Relaxed structures from a DFT study of Se at the Σ9 (221)[1-10] symmetric tilt grain boundary in fcc Cu

They can include metastable forms and reference structures, such as a clean host or a free molecule. Learned potentials proposed many of the starting structures, and made any amorphous part.

A periodic cell (Cu159Se), relaxed in r2SCAN with the first 24 atoms held:
160
Lattice="5.0567 7.5851 0 -5.0567 7.5851 0 0 0 24.3459" pbc="T T T"
Cu 0 0.867 0.545
Cu -2.528 8.452 0.545
Cu 0 8.452 0.545
Cu 2.528 8.452 0.545
Cu -1.264 2.915 1.049
Cu 1.264 2.915 1.049
Cu -1.264 10.5 1.049
Cu 1.264 10.5 1.049
Cu -2.529 5.087 1.557
Cu 0 5.087 1.557
Cu 2.529 5.087 1.557
Cu 0 12.672 1.557
Cu -3.793 8.88 22.789
Cu -1.264 8.88 22.789
Cu 1.264 8.88 22.789
Cu 3.793 8.88 22.789
Cu -2.529 6.708 23.297
Cu 0 6.707 23.297
Cu 2.529 6.708 23.297
Cu 0 14.293 23.297
Cu -1.264 4.66 23.801
Cu 1.264 4.66 23.801
Cu -1.264 12.245 23.801
Cu 1.264 12.245 23.801
Cu -3.79 7.138 2.207
Cu -1.261 7.14 2.209
Cu 1.267 7.139 2.209
Cu 3.796 7.138 2.21
Cu 0.007 1.668 2.854
Cu -2.521 9.255 2.851
Cu 0.006 9.255 2.851
Cu 2.536 9.253 2.853
Cu -1.257 3.802 3.377
Cu 1.27 3.804 3.377
Cu -1.257 11.39 3.376
Cu 1.273 11.387 3.376
Cu -2.52 5.893 3.974
Cu 0.008 5.894 3.974
Cu 2.535 5.896 3.98
Cu 0.01 13.48 3.978
Cu -3.779 7.984 4.606
Cu -1.254 7.981 4.608
Cu 1.274 7.984 4.606
Cu 3.804 7.984 4.609
Cu 0.014 2.524 5.18
Cu -2.514 10.112 5.173
Cu 0.013 10.112 5.172
Cu 2.542 10.11 5.179
Cu -1.25 4.634 5.754
Cu 1.277 4.633 5.757
Cu -1.25 12.222 5.758
Cu 1.28 12.218 5.757
Cu -2.514 6.713 6.379
Cu 0.018 6.714 6.379
Cu 2.544 6.722 6.382
Cu 0.018 14.306 6.382
Cu -1.246 8.821 6.946
Cu -3.774 8.826 6.961
Cu 1.283 8.827 6.959
Cu 3.812 8.826 6.971
Cu 0.015 3.371 7.532
Cu -2.515 10.956 7.526
Cu 0.024 10.954 7.525
Cu 2.553 10.957 7.532
Cu -1.244 5.458 8.161
Cu 1.285 5.462 8.163
Cu -1.242 13.049 8.161
Cu 1.285 13.045 8.163
Cu -5.032 7.549 8.77
Cu -2.507 7.545 8.756
Cu 0.024 7.545 8.755
Cu 2.551 7.55 8.769
Cu -1.238 9.668 9.231
Cu -1.238 2.103 9.301
Cu 1.268 2.101 9.286
Cu 1.311 9.685 9.284
Cu -2.496 4.222 9.934
Cu 0.02 4.225 9.934
Cu 2.535 4.234 9.91
Cu 0.047 11.817 9.912
Cu -3.76 6.271 10.613
Cu -1.238 6.277 10.602
Cu 1.286 6.275 10.611
Cu 3.82 6.3 10.591
Cu 0.025 0.854 11.11
Cu -2.528 8.417 11.074
Cu 0.063 8.419 11.073
Cu 2.57 8.438 11.109
Cu -1.233 2.91 11.63
Cu 1.221 2.919 11.637
Cu 1.368 10.5 11.636
Se -1.239 10.472 11.67
Cu -2.504 6.71 12.722
Cu 0.009 6.711 12.722
Cu 2.543 6.705 12.716
Cu 0.019 14.29 12.716
Cu -1.246 4.658 13.233
Cu 1.256 4.672 13.259
Cu -1.246 12.265 13.297
Cu 1.308 12.254 13.258
Cu 0.01 2.49 13.758
Cu -2.547 10.091 13.825
Cu 0.061 10.089 13.823
Cu 2.563 10.074 13.758
Cu -3.775 8.015 14.401
Cu -1.247 8.014 14.426
Cu 1.282 8.013 14.402
Cu 3.811 8.011 14.404
Cu 0.023 13.488 15.05
Cu -2.504 5.911 15.053
Cu 0.008 5.911 15.053
Cu 2.54 5.904 15.05
Cu -1.248 3.774 15.582
Cu 1.274 3.776 15.592
Cu -1.248 11.36 15.612
Cu 1.288 11.362 15.591
Cu 0.012 1.674 16.175
Cu -2.514 9.26 16.19
Cu 0.015 9.26 16.189
Cu 2.546 9.258 16.176
Cu -3.781 7.17 16.807
Cu -1.252 7.17 16.824
Cu 1.279 7.17 16.808
Cu 3.806 7.17 16.809
Cu -2.516 5.048 17.384
Cu 0.013 5.047 17.384
Cu 2.54 5.047 17.389
Cu 0.014 12.632 17.39
Cu -1.252 2.935 17.959
Cu 1.274 2.935 17.964
Cu -1.253 10.522 17.977
Cu 1.277 10.52 17.963
Cu 0.01 0.85 18.583
Cu -2.521 8.433 18.587
Cu 0.011 8.433 18.587
Cu 2.538 8.434 18.585
Cu -3.784 6.328 19.17
Cu -1.255 6.324 19.173
Cu 1.274 6.328 19.169
Cu 3.802 6.328 19.167
Cu -2.52 4.197 19.737
Cu 0.008 4.197 19.738
Cu 2.535 4.199 19.74
Cu 0.009 11.783 19.74
Cu -1.259 2.107 20.364
Cu 1.269 2.108 20.368
Cu -1.259 9.691 20.37
Cu 1.269 9.693 20.368
Cu 0.005 0.016 20.968
Cu -2.523 7.602 20.968
Cu 0.006 7.601 20.968
Cu 2.534 7.601 20.969
Cu -1.26 5.465 21.494
Cu 1.268 5.465 21.492
Cu -1.26 13.051 21.491
Cu 1.269 13.05 21.493
Cu 0.001 3.347 22.137
Cu -2.527 10.934 22.137
Cu 0.001 10.934 22.137
Cu 2.53 10.933 22.136

A periodic cell (Cu159Se), relaxed in r2SCAN with the first 24 atoms held:
160
Lattice="5.0567 7.5851 0 -5.0567 7.5851 0 0 0 24.3459" pbc="T T T"
Cu 0 0.867 0.545
Cu -2.528 8.452 0.545
Cu 0 8.452 0.545
Cu 2.528 8.452 0.545
Cu -1.264 2.915 1.049
Cu 1.264 2.915 1.049
Cu -1.264 10.5 1.049
Cu 1.264 10.5 1.049
Cu -2.529 5.087 1.557
Cu 0 5.087 1.557
Cu 2.529 5.087 1.557
Cu 0 12.672 1.557
Cu -3.793 8.88 22.789
Cu -1.264 8.88 22.789
Cu 1.264 8.88 22.789
Cu 3.793 8.88 22.789
Cu -2.529 6.708 23.297
Cu 0 6.707 23.297
Cu 2.529 6.708 23.297
Cu 0 14.293 23.297
Cu -1.264 4.66 23.801
Cu 1.264 4.66 23.801
Cu -1.264 12.245 23.801
Cu 1.264 12.245 23.801
Cu -3.789 7.138 2.21
Cu -1.262 7.137 2.209
Cu 1.267 7.136 2.209
Cu 3.795 7.136 2.208
Cu 0.005 1.666 2.852
Cu 2.536 9.249 2.853
Cu -2.522 9.254 2.853
Cu 0.008 9.251 2.852
Cu -1.259 3.8 3.377
Cu 1.269 3.801 3.38
Cu -1.256 11.385 3.379
Cu 1.272 11.384 3.377
Cu -2.522 5.889 3.981
Cu 0.005 5.891 3.977
Cu 2.536 5.891 3.977
Cu 0.008 13.476 3.976
Cu -3.781 7.98 4.606
Cu -1.255 7.979 4.605
Cu 1.275 7.977 4.61
Cu 3.804 7.976 4.61
Cu 0.011 2.518 5.178
Cu -2.517 10.105 5.181
Cu 0.014 10.103 5.177
Cu 2.54 10.103 5.178
Cu -1.251 4.625 5.757
Cu 1.278 4.629 5.758
Cu -1.252 12.214 5.758
Cu 1.275 12.21 5.756
Cu -2.512 6.711 6.381
Cu 0.016 6.711 6.38
Cu 2.545 6.712 6.388
Cu 0.016 14.296 6.382
Cu -3.781 8.814 6.963
Cu -1.243 8.813 6.962
Cu 1.283 8.816 6.969
Cu 3.808 8.816 6.969
Cu 0.013 3.364 7.526
Cu -2.511 10.943 7.534
Cu 0.02 10.947 7.526
Cu 2.544 10.944 7.525
Cu -1.243 5.451 8.164
Cu 1.288 5.45 8.164
Cu -1.247 13.036 8.164
Cu 1.282 13.036 8.164
Cu -2.507 7.523 8.744
Cu 0.041 7.525 8.769
Cu 2.55 7.536 8.78
Cu 0.003 15.112 8.771
Cu -1.252 2.094 9.294
Cu 1.25 2.115 9.269
Cu -1.204 9.698 9.268
Cu 1.296 9.677 9.295
Cu -2.505 4.197 9.917
Cu 0.032 4.2 9.926
Cu 2.553 4.227 9.936
Cu 0.017 11.783 9.925
Cu -3.805 6.176 10.629
Cu -1.201 6.177 10.628
Cu 1.296 6.259 10.617
Cu 3.814 6.26 10.618
Cu -0.038 0.861 11.12
Se -2.504 8.438 11.082
Cu 0.096 8.441 11.121
Cu 2.558 8.451 11.117
Cu -1.245 2.929 11.627
Cu 1.268 2.949 11.648
Cu -1.214 10.531 11.646
Cu 1.298 10.512 11.626
Cu -2.507 6.708 12.736
Cu 0.043 6.702 12.741
Cu 2.548 6.72 12.725
Cu -0.004 14.291 12.739
Cu -1.244 4.673 13.228
Cu 1.294 4.663 13.249
Cu -1.253 12.248 13.245
Cu 1.282 12.259 13.223
Cu 2.55 10.09 13.742
Cu 0.014 2.511 13.757
Cu -2.506 10.118 13.805
Cu 0.031 10.096 13.757
Cu -3.781 8.032 14.427
Cu -1.238 8.031 14.427
Cu 1.283 8.034 14.402
Cu 3.812 8.034 14.402
Cu -2.511 5.92 15.04
Cu 2.546 5.92 15.048
Cu 0.018 13.497 15.048
Cu 0.017 5.911 15.051
Cu -1.252 3.783 15.574
Cu 1.275 3.784 15.59
Cu -1.239 11.37 15.588
Cu 1.287 11.369 15.573
Cu 0.013 1.689 16.181
Cu -2.513 9.273 16.19
Cu 0.018 9.274 16.181
Cu 2.545 9.271 16.17
Cu -3.78 7.177 16.815
Cu -1.251 7.177 16.815
Cu 1.277 7.182 16.807
Cu 3.807 7.181 16.808
Cu -2.516 5.056 17.373
Cu 0.01 5.054 17.381
Cu 2.542 5.053 17.38
Cu 0.016 12.639 17.379
Cu -1.254 2.942 17.956
Cu 1.275 2.944 17.964
Cu -1.251 10.529 17.965
Cu 1.278 10.528 17.956
Cu 0.01 0.856 18.585
Cu -2.519 8.441 18.586
Cu 0.01 8.44 18.586
Cu 2.538 8.441 18.582
Cu -3.784 6.332 19.17
Cu -1.255 6.332 19.169
Cu 1.275 6.332 19.164
Cu 3.803 6.332 19.164
Cu -2.52 4.203 19.73
Cu 0.007 4.203 19.734
Cu 2.537 4.203 19.738
Cu 0.01 11.789 19.734
Cu -1.258 2.112 20.363
Cu 1.27 2.113 20.366
Cu -1.258 9.697 20.367
Cu 1.27 9.697 20.363
Cu 0.005 0.02 20.967
Cu -2.523 7.605 20.967
Cu 0.007 7.604 20.968
Cu 2.534 7.605 20.966
Cu -1.261 5.468 21.492
Cu 1.268 5.467 21.491
Cu -1.258 13.053 21.49
Cu 1.268 13.053 21.492
Cu 0.001 3.35 22.134
Cu -2.526 10.935 22.137
Cu 0.003 10.935 22.134
Cu 2.53 10.935 22.133

A periodic cell (Cu159Se), relaxed in r2SCAN with the first 24 atoms held:
160
Lattice="5.0567 7.5851 0 -5.0567 7.5851 0 0 0 24.3459" pbc="T T T"
Cu 0 0.867 0.545
Cu -2.528 8.452 0.545
Cu 0 8.452 0.545
Cu 2.528 8.452 0.545
Cu -1.264 2.915 1.049
Cu 1.264 2.915 1.049
Cu -1.264 10.5 1.049
Cu 1.264 10.5 1.049
Cu -2.529 5.087 1.557
Cu 0 5.087 1.557
Cu 2.529 5.087 1.557
Cu 0 12.672 1.557
Cu -3.793 8.88 22.789
Cu -1.264 8.88 22.789
Cu 1.264 8.88 22.789
Cu 3.793 8.88 22.789
Cu -2.529 6.708 23.297
Cu 0 6.707 23.297
Cu 2.529 6.708 23.297
Cu 0 14.293 23.297
Cu -1.264 4.66 23.801
Cu 1.264 4.66 23.801
Cu -1.264 12.245 23.801
Cu 1.264 12.245 23.801
Cu -3.789 7.139 2.208
Cu -1.261 7.138 2.209
Cu 1.266 7.139 2.209
Cu 3.795 7.14 2.207
Cu 0.008 1.671 2.854
Cu -2.522 9.254 2.85
Cu 0.006 9.255 2.851
Cu 2.534 9.256 2.855
Cu -1.258 3.803 3.381
Cu 1.271 3.804 3.377
Cu -1.259 11.387 3.377
Cu 1.269 11.388 3.376
Cu -2.521 5.895 3.978
Cu 0.008 5.895 3.978
Cu 2.537 5.898 3.974
Cu 0.007 13.483 3.974
Cu -3.78 7.986 4.607
Cu -1.254 7.986 4.606
Cu 1.273 7.986 4.608
Cu 3.803 7.989 4.608
Cu 0.011 2.527 5.183
Cu -2.518 10.106 5.178
Cu 0.013 10.107 5.177
Cu 2.54 10.112 5.183
Cu -1.25 12.215 5.74
Cu -1.25 4.637 5.765
Cu 1.276 4.634 5.755
Cu 1.28 12.218 5.754
Cu -2.508 6.725 6.383
Cu 0.012 6.723 6.383
Cu 2.537 6.727 6.376
Cu 0.022 14.311 6.375
Cu -3.774 8.832 6.968
Cu -1.249 8.824 6.967
Cu 1.278 8.832 6.967
Cu 3.809 8.831 6.971
Cu 0.014 3.371 7.54
Cu 0.018 10.949 7.527
Cu -2.513 10.95 7.528
Cu 2.548 10.955 7.54
Cu -1.243 13.036 8.091
Cu -1.244 5.466 8.169
Cu 1.273 5.466 8.155
Cu 1.296 13.051 8.153
Cu -5.02 7.577 8.757
Cu -2.504 7.556 8.777
Cu 0.016 7.558 8.777
Cu 2.533 7.577 8.755
Cu -1.242 2.112 9.316
Cu 1.285 2.102 9.31
Cu -1.244 9.685 9.305
Cu 1.287 9.687 9.309
Cu -2.503 4.224 9.933
Cu 0.023 4.226 9.934
Cu 2.537 4.183 9.898
Cu 0.04 11.768 9.895
Cu -3.706 6.28 10.615
Cu -1.24 6.278 10.622
Cu 1.226 6.283 10.616
Se 3.813 6.253 10.698
Cu -2.495 8.456 11.128
Cu 0.022 8.457 11.126
Cu 0.068 0.927 11.178
Cu 2.518 8.513 11.176
Cu -1.237 2.952 11.626
Cu 1.307 2.952 11.63
Cu -1.237 10.493 11.643
Cu 1.274 10.535 11.632
Cu -2.5 6.716 12.736
Cu 0.01 6.718 12.737
Cu 2.513 6.714 12.777
Cu 0.054 14.297 12.775
Cu -1.243 4.663 13.25
Cu 1.269 4.655 13.265
Cu -1.243 12.214 13.316
Cu 1.3 12.239 13.266
Cu 0.021 2.469 13.721
Cu -2.509 10.073 13.747
Cu 0.025 10.072 13.748
Cu 2.554 10.055 13.723
Cu -3.769 8.021 14.414
Cu -1.245 8.024 14.416
Cu 1.281 8.021 14.417
Cu 3.813 8.017 14.421
Cu -2.507 5.905 15.055
Cu 0.014 5.904 15.055
Cu 2.542 5.9 15.069
Cu 0.021 13.485 15.069
Cu -1.248 3.756 15.564
Cu 1.276 3.756 15.578
Cu -1.248 11.34 15.607
Cu 1.285 11.341 15.579
Cu 0.016 1.674 16.18
Cu -2.514 9.256 16.184
Cu 0.018 9.256 16.184
Cu 2.545 9.258 16.181
Cu -3.777 7.169 16.816
Cu -1.25 7.168 16.814
Cu 1.276 7.169 16.817
Cu 3.806 7.169 16.82
Cu -2.515 5.037 17.377
Cu 0.012 5.037 17.376
Cu 2.539 5.038 17.386
Cu 0.015 12.623 17.386
Cu -1.252 2.932 17.958
Cu 1.276 2.932 17.965
Cu -1.252 10.512 17.97
Cu 1.276 10.517 17.965
Cu 0.011 0.847 18.588
Cu -2.518 8.43 18.59
Cu 0.009 8.43 18.589
Cu 2.538 8.432 18.588
Cu -3.783 6.322 19.168
Cu -1.255 6.321 19.164
Cu 1.272 6.322 19.168
Cu 3.801 6.323 19.169
Cu -2.52 4.195 19.735
Cu 0.009 4.195 19.735
Cu 2.536 4.196 19.738
Cu 0.008 11.781 19.738
Cu -1.258 2.106 20.365
Cu 1.27 2.105 20.368
Cu -1.259 9.691 20.371
Cu 1.27 9.691 20.367
Cu 0.005 0.014 20.968
Cu -2.524 7.599 20.968
Cu 0.005 7.598 20.968
Cu 2.534 7.6 20.968
Cu -1.261 5.464 21.491
Cu 1.268 5.464 21.492
Cu 1.269 13.049 21.493
Cu -1.26 13.051 21.494
Cu 0.002 3.348 22.135
Cu -2.527 10.933 22.136
Cu 0.002 10.933 22.135
Cu 2.531 10.932 22.135

A periodic cell (Cu159Se), relaxed in r2SCAN with the first 24 atoms held:
160
Lattice="5.0567 7.5851 0 -5.0567 7.5851 0 0 0 24.3459" pbc="T T T"
Cu 0 0.867 0.545
Cu -2.528 8.452 0.545
Cu 0 8.452 0.545
Cu 2.528 8.452 0.545
Cu -1.264 2.915 1.049
Cu 1.264 2.915 1.049
Cu -1.264 10.5 1.049
Cu 1.264 10.5 1.049
Cu -2.529 5.087 1.557
Cu 0 5.087 1.557
Cu 2.529 5.087 1.557
Cu 0 12.672 1.557
Cu -3.793 8.88 22.789
Cu -1.264 8.88 22.789
Cu 1.264 8.88 22.789
Cu 3.793 8.88 22.789
Cu -2.529 6.708 23.297
Cu 0 6.707 23.297
Cu 2.529 6.708 23.297
Cu 0 14.293 23.297
Cu -1.264 4.66 23.801
Cu 1.264 4.66 23.801
Cu -1.264 12.245 23.801
Cu 1.264 12.245 23.801
Cu -3.79 7.139 2.209
Cu -1.262 7.139 2.21
Cu 1.266 7.141 2.212
Cu 3.796 7.141 2.211
Cu 0.007 1.671 2.852
Cu -2.524 9.255 2.855
Cu 0.004 9.256 2.852
Cu 2.535 9.258 2.855
Cu -1.257 3.805 3.38
Cu 1.273 3.807 3.378
Cu -1.258 11.391 3.377
Cu 1.271 11.39 3.38
Cu -2.521 5.898 3.979
Cu 0.007 5.896 3.981
Cu 2.537 5.899 3.978
Cu 0.01 13.482 3.979
Cu -3.781 7.986 4.61
Cu -1.254 7.987 4.61
Cu 1.275 7.989 4.607
Cu 3.805 7.99 4.607
Cu 0.013 2.529 5.178
Cu -2.515 10.115 5.179
Cu 0.014 10.114 5.176
Cu 2.542 10.116 5.187
Cu -1.254 4.639 5.765
Cu 1.274 4.636 5.759
Cu -1.246 12.22 5.759
Cu 1.282 12.224 5.765
Cu -2.513 6.724 6.387
Cu 0.009 6.733 6.378
Cu 2.545 6.73 6.375
Cu 0.023 14.317 6.379
Cu -3.774 8.836 6.967
Cu -1.248 8.836 6.967
Cu 1.282 8.834 6.966
Cu 3.811 8.835 6.967
Cu 0.004 3.367 7.536
Cu -2.509 10.947 7.526
Cu 0.034 10.95 7.535
Cu 2.548 10.957 7.55
Cu 1.259 5.493 8.126
Cu -1.216 13.078 8.126
Cu -1.249 5.469 8.174
Cu 1.291 13.051 8.174
Cu -5.032 7.556 8.773
Cu -2.507 7.557 8.774
Cu 0.02 7.558 8.772
Cu 2.551 7.591 8.763
Cu -1.24 2.108 9.316
Cu 1.266 2.06 9.305
Cu -1.22 9.645 9.305
Cu 1.288 9.692 9.316
Cu -2.502 4.223 9.963
Cu -0.028 4.226 9.955
Se 2.555 4.306 10.024
Cu 0.081 11.806 9.957
Cu -3.756 6.28 10.616
Cu -1.247 6.284 10.617
Cu 1.258 6.353 10.619
Cu 3.853 6.352 10.618
Cu 0.033 0.855 11.134
Cu -2.498 8.429 11.131
Cu 0.03 8.441 11.134
Cu 2.561 8.45 11.136
Cu -1.24 2.901 11.643
Cu 1.303 10.484 11.644
Cu 1.262 2.871 11.676
Cu -1.202 10.457 11.676
Cu -2.51 6.691 12.731
Cu 0.018 6.692 12.734
Cu 2.548 6.706 12.742
Cu 0.021 14.275 12.733
Cu -1.243 4.648 13.235
Cu 1.282 12.232 13.235
Cu 1.28 4.647 13.284
Cu -1.241 12.231 13.285
Cu 2.553 10.062 13.747
Cu 0.017 2.481 13.758
Cu -2.506 10.072 13.763
Cu 0.028 10.065 13.759
Cu -3.771 8.011 14.403
Cu -1.247 8.01 14.404
Cu 1.281 8.011 14.41
Cu 3.817 8.012 14.408
Cu -2.511 5.893 15.044
Cu 0.012 5.899 15.055
Cu 2.546 5.901 15.058
Cu 0.023 13.484 15.056
Cu -1.248 3.761 15.575
Cu 1.28 3.759 15.594
Cu -1.246 11.344 15.595
Cu 1.283 11.346 15.575
Cu 0.018 1.669 16.178
Cu -2.512 9.252 16.181
Cu 0.014 9.253 16.179
Cu 2.545 9.253 16.176
Cu -3.778 7.164 16.808
Cu -1.253 7.163 16.808
Cu 1.277 7.165 16.811
Cu 3.807 7.165 16.811
Cu -2.516 5.037 17.378
Cu 0.012 5.038 17.381
Cu 2.541 5.038 17.384
Cu 0.014 12.623 17.382
Cu -1.252 2.929 17.958
Cu 1.276 2.929 17.966
Cu -1.252 10.514 17.967
Cu 1.277 10.514 17.959
Cu 0.01 0.844 18.582
Cu -2.519 8.428 18.585
Cu 0.009 8.429 18.582
Cu 2.538 8.43 18.585
Cu -3.783 6.321 19.165
Cu -1.254 6.321 19.165
Cu 1.274 6.322 19.166
Cu 3.802 6.321 19.167
Cu -2.52 4.194 19.735
Cu 0.008 4.194 19.735
Cu 2.537 4.196 19.738
Cu 0.009 11.779 19.735
Cu -1.258 2.104 20.363
Cu 1.269 2.104 20.367
Cu -1.259 9.689 20.367
Cu 1.269 9.689 20.365
Cu 0.005 0.013 20.966
Cu -2.524 7.598 20.966
Cu 0.005 7.598 20.965
Cu 2.534 7.599 20.967
Cu -1.26 5.464 21.491
Cu 1.268 5.465 21.491
Cu -1.26 13.049 21.492
Cu 1.268 13.049 21.492
Cu 0.001 3.347 22.135
Cu -2.527 10.932 22.135
Cu 0.002 10.933 22.135
Cu 2.53 10.931 22.134

A periodic cell (Cu159Se), relaxed in r2SCAN with the first 24 atoms held:
160
Lattice="5.0567 7.5851 0 -5.0567 7.5851 0 0 0 24.3459" pbc="T T T"
Cu 0 0.867 0.545
Cu -2.528 8.452 0.545
Cu 0 8.452 0.545
Cu 2.528 8.452 0.545
Cu -1.264 2.915 1.049
Cu 1.264 2.915 1.049
Cu -1.264 10.5 1.049
Cu 1.264 10.5 1.049
Cu -2.529 5.087 1.557
Cu 0 5.087 1.557
Cu 2.529 5.087 1.557
Cu 0 12.672 1.557
Cu -3.793 8.88 22.789
Cu -1.264 8.88 22.789
Cu 1.264 8.88 22.789
Cu 3.793 8.88 22.789
Cu -2.529 6.708 23.297
Cu 0 6.707 23.297
Cu 2.529 6.708 23.297
Cu 0 14.293 23.297
Cu -1.264 4.66 23.801
Cu 1.264 4.66 23.801
Cu -1.264 12.245 23.801
Cu 1.264 12.245 23.801
Cu -3.789 7.137 2.212
Cu -1.261 7.137 2.213
Cu 1.268 7.14 2.21
Cu 3.796 7.139 2.207
Cu 0.009 1.668 2.853
Cu -2.522 9.253 2.853
Cu 0.005 9.253 2.854
Cu 2.535 9.256 2.853
Cu -1.257 3.803 3.38
Cu 1.271 3.799 3.38
Cu -1.257 11.384 3.38
Cu 1.272 11.388 3.38
Cu -2.519 5.893 3.986
Cu 0.009 5.891 3.979
Cu 2.538 5.889 3.969
Cu 0.009 13.476 3.978
Cu -3.777 7.983 4.614
Cu -1.256 7.982 4.615
Cu 1.27 7.983 4.608
Cu 3.809 7.982 4.606
Cu 0.019 2.527 5.179
Cu -2.516 10.104 5.183
Cu 0.008 10.114 5.178
Cu 2.542 10.111 5.182
Cu -1.25 4.632 5.767
Cu 1.277 4.628 5.762
Cu -1.247 12.213 5.761
Cu 1.281 12.216 5.766
Cu 2.547 6.699 6.336
Cu -2.51 6.715 6.398
Cu 0 6.714 6.385
Cu 0.037 14.297 6.382
Cu 1.253 8.857 6.944
Cu 3.843 8.857 6.943
Cu -3.768 8.822 6.978
Cu -1.251 8.825 6.978
Cu 0.02 3.366 7.547
Cu -2.51 10.948 7.541
Cu 0.02 10.951 7.547
Cu 2.549 10.972 7.55
Cu 1.263 5.418 8.17
Cu -1.245 5.461 8.188
Cu -1.217 13.003 8.169
Cu 1.29 13.044 8.187
Cu -4.98 7.542 8.81
Cu -2.505 7.547 8.796
Cu -0.03 7.547 8.811
Se 2.55 7.56 8.776
Cu -1.215 2.143 9.344
Cu 1.291 2.096 9.317
Cu -1.241 9.683 9.318
Cu 1.264 9.73 9.346
Cu -2.499 4.224 9.966
Cu 0.028 4.22 9.958
Cu 2.556 4.191 9.951
Cu 0.028 11.806 9.959
Cu -3.76 6.27 10.646
Cu -1.239 6.272 10.646
Cu 1.268 6.209 10.723
Cu 3.843 6.21 10.721
Cu -2.494 8.454 11.131
Cu 0.045 0.873 11.163
Cu 0.023 8.46 11.167
Cu 2.562 8.484 11.272
Cu 1.3 2.919 11.638
Cu -1.234 10.506 11.639
Cu -1.223 2.94 11.652
Cu 1.29 10.525 11.653
Cu -2.508 6.724 12.741
Cu 0.012 6.723 12.756
Cu 2.548 6.693 12.773
Cu 0.028 14.31 12.756
Cu -1.249 4.676 13.249
Cu 1.275 4.662 13.235
Cu -1.236 12.247 13.238
Cu 1.288 12.26 13.251
Cu 0.026 2.497 13.75
Cu -2.503 10.08 13.745
Cu 2.553 10.082 13.747
Cu 0.024 10.083 13.75
Cu -3.771 8.03 14.415
Cu -1.244 8.03 14.416
Cu 1.286 8.03 14.415
Cu 3.812 8.029 14.415
Cu -2.51 5.913 15.056
Cu 0.02 5.909 15.056
Cu 2.546 5.898 15.064
Cu 0.016 13.493 15.057
Cu -1.247 3.772 15.575
Cu 1.282 3.771 15.574
Cu -1.247 11.356 15.575
Cu 1.284 11.357 15.576
Cu 0.017 1.682 16.181
Cu -2.511 9.267 16.182
Cu 0.018 9.268 16.18
Cu 2.546 9.268 16.181
Cu -3.779 7.176 16.812
Cu -1.25 7.176 16.813
Cu 1.279 7.176 16.812
Cu 3.806 7.175 16.812
Cu -2.515 5.047 17.378
Cu 0.014 5.047 17.378
Cu 2.541 5.045 17.387
Cu 0.013 12.631 17.379
Cu -1.251 2.939 17.961
Cu 1.277 2.939 17.96
Cu -1.251 10.524 17.96
Cu 1.278 10.525 17.961
Cu 0.01 0.853 18.585
Cu -2.518 8.437 18.586
Cu 0.011 8.438 18.585
Cu 2.539 8.438 18.585
Cu -3.782 6.328 19.165
Cu -1.254 6.328 19.165
Cu 1.273 6.329 19.166
Cu 3.803 6.329 19.167
Cu -2.519 4.201 19.734
Cu 0.009 4.201 19.735
Cu 2.537 4.199 19.738
Cu 0.009 11.785 19.735
Cu -1.258 2.109 20.366
Cu 1.27 2.109 20.366
Cu -1.258 9.695 20.365
Cu 1.271 9.695 20.365
Cu 0.007 0.017 20.967
Cu -2.523 7.602 20.967
Cu 0.005 7.603 20.968
Cu 2.534 7.603 20.967
Cu -1.259 5.467 21.491
Cu 1.268 5.467 21.492
Cu -1.259 13.052 21.492
Cu 1.269 13.052 21.491
Cu 0.002 3.349 22.136
Cu -2.526 10.933 22.137
Cu 0.003 10.934 22.135
Cu 2.531 10.934 22.134
